Relaxed point defects in BiSc3S6 (P21/m)

Each is one defect in a periodic cell, named by the atoms that it adds and removes. Nearby atoms may have rearranged, and its site needn't be the most stable one. Unless it was free, the lattice is the bulk crystal's, which may come from another functional.

Mg in place of one Sc atom (Bi6MgS36Sc17, charge -1), relaxed in r2SCAN:
60
Lattice="-10.7487 0 -0.002 3.659 0 -10.2483 0 -11.44 0" pbc="T T T"
Sc -3.551 -8.586 -10.213
Sc -3.588 -4.776 -10.216
Sc -3.549 -0.965 -10.213
S 2.23 -8.582 -9.941
S 2.187 -4.766 -9.94
S 2.229 -0.95 -9.941
S -2.344 -10.492 -9.078
S -2.352 -6.672 -9.087
S -2.352 -2.875 -9.087
Bi -7.455 -10.476 -8.237
Bi -7.449 -6.702 -8.239
Bi -7.449 -2.811 -8.234
S -4.936 -8.58 -7.917
S -4.94 -4.77 -7.898
S -4.936 -0.959 -7.919
S 0.567 -10.484 -7.716
S 0.559 -6.666 -7.719
S 0.557 -2.857 -7.716
Sc -3.591 -10.488 -6.785
Sc -3.585 -6.676 -6.807
Sc -3.585 -2.864 -6.808
S -7.753 -8.555 -6.02
Sc 0.425 -8.579 -5.992
S -7.759 -4.767 -5.987
Sc 0.404 -4.761 -5.998
S -7.752 -0.978 -6.017
Sc 0.425 -0.944 -5.99
S -2.16 -8.582 -5.727
S -2.169 -4.769 -5.719
S -2.16 -0.957 -5.727
S -4.93 -10.486 -4.545
S -4.934 -6.679 -4.546
S -4.933 -2.851 -4.546
S 0.708 -10.484 -4.261
S 0.649 -6.673 -4.265
S 0.649 -2.856 -4.263
Mg -7.456 -10.486 -4.205
Sc -7.51 -6.681 -4.246
Sc -7.509 -2.855 -4.245
Sc -3.515 -8.603 -3.469
Sc -3.526 -4.766 -3.458
Sc -3.513 -0.929 -3.47
S -7.651 -8.567 -2.526
S -7.694 -4.768 -2.545
S -7.651 -0.968 -2.526
S -2.144 -10.485 -2.352
S -2.161 -6.667 -2.363
S -2.161 -2.863 -2.362
Bi 0.412 -8.595 -2.005
Bi 0.414 -0.938 -2
Bi 0.261 -4.77 -1.919
S -4.734 -8.575 -1.183
S -4.761 -4.76 -1.187
S -4.732 -0.945 -1.182
S -9.312 -10.484 -0.303
S -9.338 -6.662 -0.299
S -9.338 -2.875 -0.297
Sc -3.517 -10.475 -0.06
Sc -3.521 -6.654 -0.067
Sc -3.52 -2.86 -0.066

Mg in place of one Sc atom (Bi6MgS36Sc17, charge +1), loosely relaxed in r2SCAN:
60
Lattice="-10.7487 0 -0.002 3.659 0 -10.2483 0 -11.44 0" pbc="T T T"
Sc -3.451 -8.541 -10.238
Sc -3.559 -4.776 -10.218
Sc -3.453 -1.008 -10.243
S 2.256 -4.772 -9.952
S 2.337 -8.636 -9.894
S 2.338 -0.9 -9.895
S -2.345 -6.658 -9.047
S -2.345 -2.884 -9.048
S -2.249 -10.493 -8.667
Bi -6.935 -10.493 -8.411
Bi -7.41 -6.675 -8.296
Bi -7.418 -2.868 -8.296
S -0.231 -10.484 -8.1
S -4.881 -8.615 -7.917
S -4.939 -4.766 -7.905
S -4.88 -0.918 -7.92
S 0.584 -6.664 -7.743
S 0.581 -2.873 -7.745
Sc -3.591 -6.644 -6.757
Sc -3.591 -2.892 -6.758
Sc -3.652 -10.485 -6.533
S -7.84 -8.623 -6.08
Sc 0.325 -0.987 -6.051
S -7.839 -0.919 -6.084
Sc 0.326 -8.544 -6.047
S -7.764 -4.768 -5.999
Sc 0.411 -4.769 -6.026
S -2.169 -4.767 -5.692
S -2.219 -8.546 -5.638
S -2.219 -0.989 -5.64
S -4.943 -6.671 -4.514
S -4.941 -2.858 -4.515
S -4.99 -10.485 -4.403
S 0.624 -10.489 -4.399
Sc -7.581 -10.492 -4.302
Sc -7.527 -6.703 -4.293
S 0.623 -6.705 -4.293
Sc -7.523 -2.841 -4.29
S 0.625 -2.831 -4.294
Sc -3.552 -8.562 -3.368
Sc -3.523 -4.766 -3.433
Sc -3.55 -0.965 -3.37
S -7.664 -8.579 -2.572
S -7.672 -4.773 -2.577
S -7.666 -0.964 -2.573
S -2.028 -10.483 -2.488
S -2.147 -6.69 -2.315
S -2.147 -2.836 -2.311
Bi 0.301 -8.552 -1.981
Bi 0.296 -1.01 -1.992
Bi 0.373 -4.782 -1.939
S -4.744 -4.758 -1.166
S -4.717 -8.663 -1.067
S -4.719 -0.854 -1.069
S -9.109 -10.485 -0.357
Mg -3.152 -10.482 -0.29
S -9.273 -6.683 -0.313
S -9.277 -2.855 -0.317
Sc -3.555 -6.69 -0.048
Sc -3.557 -2.821 -0.05

Mg in place of one Sc atom (Bi6MgS36Sc17, atomic moments summing to 0.7 μB), relaxed in r2SCAN:
60
Lattice="-10.7487 0 -0.002 3.659 0 -10.2483 0 -11.44 0" pbc="T T T"
Sc -3.561 -8.559 -10.227
Sc -3.559 -4.77 -10.193
Sc -3.555 -0.977 -10.228
S 2.263 -4.771 -9.956
S 2.281 -8.538 -9.945
S 2.281 -1.002 -9.948
S -2.355 -6.675 -9.062
S -2.356 -2.858 -9.063
S -2.499 -10.485 -9.036
Bi -7.457 -10.5 -8.317
Bi -7.36 -6.675 -8.32
Bi -7.375 -2.883 -8.318
S -4.945 -8.566 -7.895
S -4.924 -4.764 -7.892
S -4.943 -0.954 -7.891
S 0.518 -10.49 -7.796
S 0.596 -6.671 -7.724
S 0.593 -2.867 -7.726
Sc -3.567 -6.675 -6.774
Sc -3.57 -2.858 -6.774
Sc -3.618 -10.484 -6.729
S -7.753 -8.595 -6.006
Sc 0.413 -8.596 -6.049
S -7.743 -4.768 -5.981
Sc 0.428 -4.766 -6.013
S -7.754 -0.944 -6.008
Sc 0.41 -0.933 -6.05
S -2.173 -8.584 -5.697
S -2.159 -4.765 -5.698
S -2.172 -0.948 -5.701
S -4.938 -10.491 -4.497
S -4.928 -6.682 -4.526
S -4.927 -2.852 -4.527
Sc -7.518 -10.489 -4.255
S 0.664 -10.489 -4.296
Sc -7.518 -6.687 -4.262
S 0.652 -6.683 -4.28
Sc -7.516 -2.855 -4.262
S 0.651 -2.85 -4.28
Sc -3.522 -4.768 -3.45
Sc -3.525 -8.584 -3.421
Sc -3.519 -0.952 -3.422
S -7.669 -8.584 -2.55
S -7.648 -4.767 -2.543
S -7.666 -0.953 -2.549
S -2.077 -10.489 -2.389
S -2.162 -6.686 -2.346
S -2.16 -2.859 -2.345
Bi 0.285 -8.595 -1.977
Bi 0.363 -4.762 -1.983
Bi 0.293 -0.936 -1.977
S -4.727 -8.627 -1.113
S -4.721 -4.769 -1.147
S -4.722 -0.912 -1.12
S -9.335 -10.483 -0.325
S -9.285 -6.661 -0.322
S -9.286 -2.868 -0.319
Mg -3.384 -10.493 -0.155
Sc -3.539 -6.713 -0.042
Sc -3.537 -2.823 -0.044

One interstitial H atom (Bi6HS36Sc18, charge +1), relaxed in r2SCAN:
61
Lattice="-10.7487 0 -0.002 3.659 0 -10.2483 0 -11.44 0" pbc="T T T"
Sc -3.541 -8.57 -10.244
Sc -3.546 -4.798 -10.199
Sc -3.543 -1.014 -10.245
S 2.268 -8.63 -9.923
S 2.229 -4.785 -9.937
S 2.269 -0.936 -9.922
S -2.404 -10.51 -9.091
S -2.34 -6.701 -9.074
S -2.344 -2.881 -9.076
Bi -6.994 -10.497 -8.394
Bi -7.448 -6.683 -8.255
Bi -7.451 -2.871 -8.253
H -0.841 -10.502 -8.014
S -4.938 -8.613 -7.923
S -4.933 -4.785 -7.906
S -4.942 -0.96 -7.924
S 0.524 -10.499 -7.672
S 0.571 -6.7 -7.716
S 0.57 -2.863 -7.715
Sc -3.573 -10.509 -6.752
Sc -3.571 -6.661 -6.79
Sc -3.571 -2.907 -6.791
S -7.763 -8.605 -6.001
S -7.748 -4.786 -5.992
Sc 0.422 -4.784 -6.018
S -7.762 -0.969 -6.004
Sc 0.419 -8.544 -5.931
Sc 0.422 -1.014 -5.932
S -2.165 -8.593 -5.725
S -2.155 -4.785 -5.717
S -2.163 -0.98 -5.724
S -4.928 -10.505 -4.54
S -4.918 -6.681 -4.541
S -4.917 -2.886 -4.541
Sc -7.516 -10.509 -4.254
S 0.654 -10.501 -4.254
Sc -7.493 -6.709 -4.248
S 0.662 -6.666 -4.245
Sc -7.49 -2.871 -4.247
S 0.662 -2.898 -4.247
Sc -3.524 -8.587 -3.464
Sc -3.495 -4.786 -3.451
Sc -3.523 -0.983 -3.464
S -7.669 -8.596 -2.545
S -7.656 -4.788 -2.531
S -7.669 -0.978 -2.547
S -2.119 -10.503 -2.388
S -2.132 -6.704 -2.347
S -2.133 -2.862 -2.345
Bi 0.267 -8.549 -1.971
Bi 0.269 -1.027 -1.974
Bi 0.368 -4.786 -1.936
S -4.715 -8.609 -1.169
S -4.725 -4.777 -1.179
S -4.714 -0.946 -1.169
S -9.249 -10.501 -0.379
S -9.32 -6.696 -0.296
S -9.319 -2.868 -0.296
Sc -3.396 -10.495 -0.141
Sc -3.514 -6.679 -0.057
Sc -3.515 -2.868 -0.057

One interstitial H atom (Bi6HS36Sc18, charge -1), loosely relaxed in r2SCAN:
61
Lattice="-10.7487 0 -0.002 3.659 0 -10.2483 0 -11.44 0" pbc="T T T"
Sc 0.028 -10.756 -10.247
Sc -3.543 -8.596 -10.218
Sc -3.544 -4.774 -10.219
Sc 0.029 -2.583 -10.244
Sc -3.619 -0.965 -10.238
S 2.285 -0.955 -9.951
S 2.247 -8.567 -9.935
S 2.242 -4.784 -9.938
H -0.282 -0.961 -9.383
S -2.404 -10.526 -9.084
S -2.356 -6.681 -9.068
S -2.401 -2.839 -9.083
Bi -7.425 -10.466 -8.291
Bi -7.387 -6.677 -8.339
Bi -7.423 -2.887 -8.289
S -4.943 -8.574 -7.913
S -4.942 -4.777 -7.915
S -4.977 -0.957 -7.913
S 0.594 -10.442 -7.686
S 0.579 -6.674 -7.717
S 0.595 -2.904 -7.684
Sc -3.602 -10.488 -6.806
Sc -3.581 -6.676 -6.782
Sc -3.601 -2.864 -6.807
S -7.75 -8.577 -5.978
Sc 0.408 -8.56 -5.999
S -7.751 -4.774 -5.977
Sc 0.408 -4.784 -6
S -7.76 -0.956 -5.992
Sc 0.406 -0.95 -6.037
S -2.171 -0.956 -5.76
S -2.181 -8.586 -5.703
S -2.181 -4.766 -5.702
S -4.946 -10.475 -4.562
S -4.944 -2.871 -4.561
S -4.932 -6.673 -4.518
Sc -7.528 -10.486 -4.257
S 0.635 -10.483 -4.266
Sc -7.527 -2.869 -4.257
S 0.634 -2.863 -4.265
Sc -7.514 -6.678 -4.244
S 0.648 -6.674 -4.246
Sc -3.518 -0.953 -3.5
Sc -3.547 -8.599 -3.415
Sc -3.546 -4.749 -3.415
S -7.759 -0.957 -2.565
S -7.678 -8.587 -2.539
S -7.678 -4.767 -2.538
S -2.173 -10.512 -2.324
S -2.179 -6.673 -2.335
S -2.173 -2.832 -2.324
Bi 0.294 -8.599 -1.951
Bi 0.291 -4.763 -1.954
Bi 0.266 -0.962 -2.008
S -4.917 -0.951 -1.433
S -4.738 -8.626 -1.124
S -4.739 -4.71 -1.127
S -9.334 -10.485 -0.322
S -9.307 -6.674 -0.326
S -9.338 -2.866 -0.323
Sc -3.578 -6.665 -0.043

One interstitial H atom (Bi6HS36Sc18, atomic moments summing to 0.6 μB), loosely relaxed in r2SCAN:
61
Lattice="-10.7487 0 -0.002 3.659 0 -10.2483 0 -11.44 0" pbc="T T T"
Sc -3.557 -8.598 -10.194
Sc -3.558 -4.773 -10.193
Sc -3.671 -0.966 -10.176
H -0.547 -0.956 -10.005
S 2.216 -8.59 -9.935
S 2.212 -4.761 -9.938
S 2.247 -0.956 -9.942
S -2.38 -10.52 -9.076
S -2.359 -6.682 -9.065
S -2.38 -2.845 -9.077
Bi -7.415 -10.476 -8.265
Bi -7.433 -6.672 -8.281
Bi -7.415 -2.871 -8.265
S -4.954 -8.582 -7.902
S -4.954 -4.772 -7.902
S -4.978 -0.958 -7.877
S 0.575 -10.48 -7.699
S 0.567 -6.674 -7.711
S 0.575 -2.865 -7.698
Sc -3.589 -10.482 -6.794
Sc -3.588 -6.677 -6.788
Sc -3.587 -2.872 -6.794
S -7.754 -8.582 -5.977
Sc 0.405 -8.583 -5.998
S -7.755 -4.774 -5.977
Sc 0.406 -4.763 -5.999
S -7.759 -0.959 -5.975
Sc 0.408 -0.952 -6
S -2.176 -8.582 -5.706
S -2.175 -4.772 -5.706
S -2.173 -0.956 -5.724
S -4.937 -10.485 -4.531
S -4.938 -6.673 -4.528
S -4.936 -2.861 -4.531
S 0.646 -10.484 -4.255
S 0.646 -2.864 -4.255
Sc -7.518 -10.498 -4.235
Sc -7.514 -6.681 -4.234
S 0.649 -6.674 -4.25
Sc -7.518 -2.863 -4.235
Sc -3.502 -0.954 -3.484
Sc -3.532 -8.58 -3.446
Sc -3.531 -4.767 -3.446
S -7.68 -8.587 -2.523
S -7.68 -4.771 -2.523
S -7.695 -0.959 -2.528
S -2.159 -10.497 -2.339
S -2.164 -6.673 -2.337
S -2.159 -2.847 -2.341
Bi 0.311 -8.58 -1.963
Bi 0.313 -4.777 -1.968
Bi 0.266 -0.959 -1.961
S -4.869 -0.948 -1.262
S -4.748 -8.588 -1.157
S -4.75 -4.745 -1.158
S -9.343 -10.49 -0.301
S -9.338 -6.675 -0.304
S -9.344 -2.861 -0.301
Sc -3.514 -10.508 -0.032
Sc -3.556 -6.662 -0.046
Sc -3.51 -2.822 -0.031
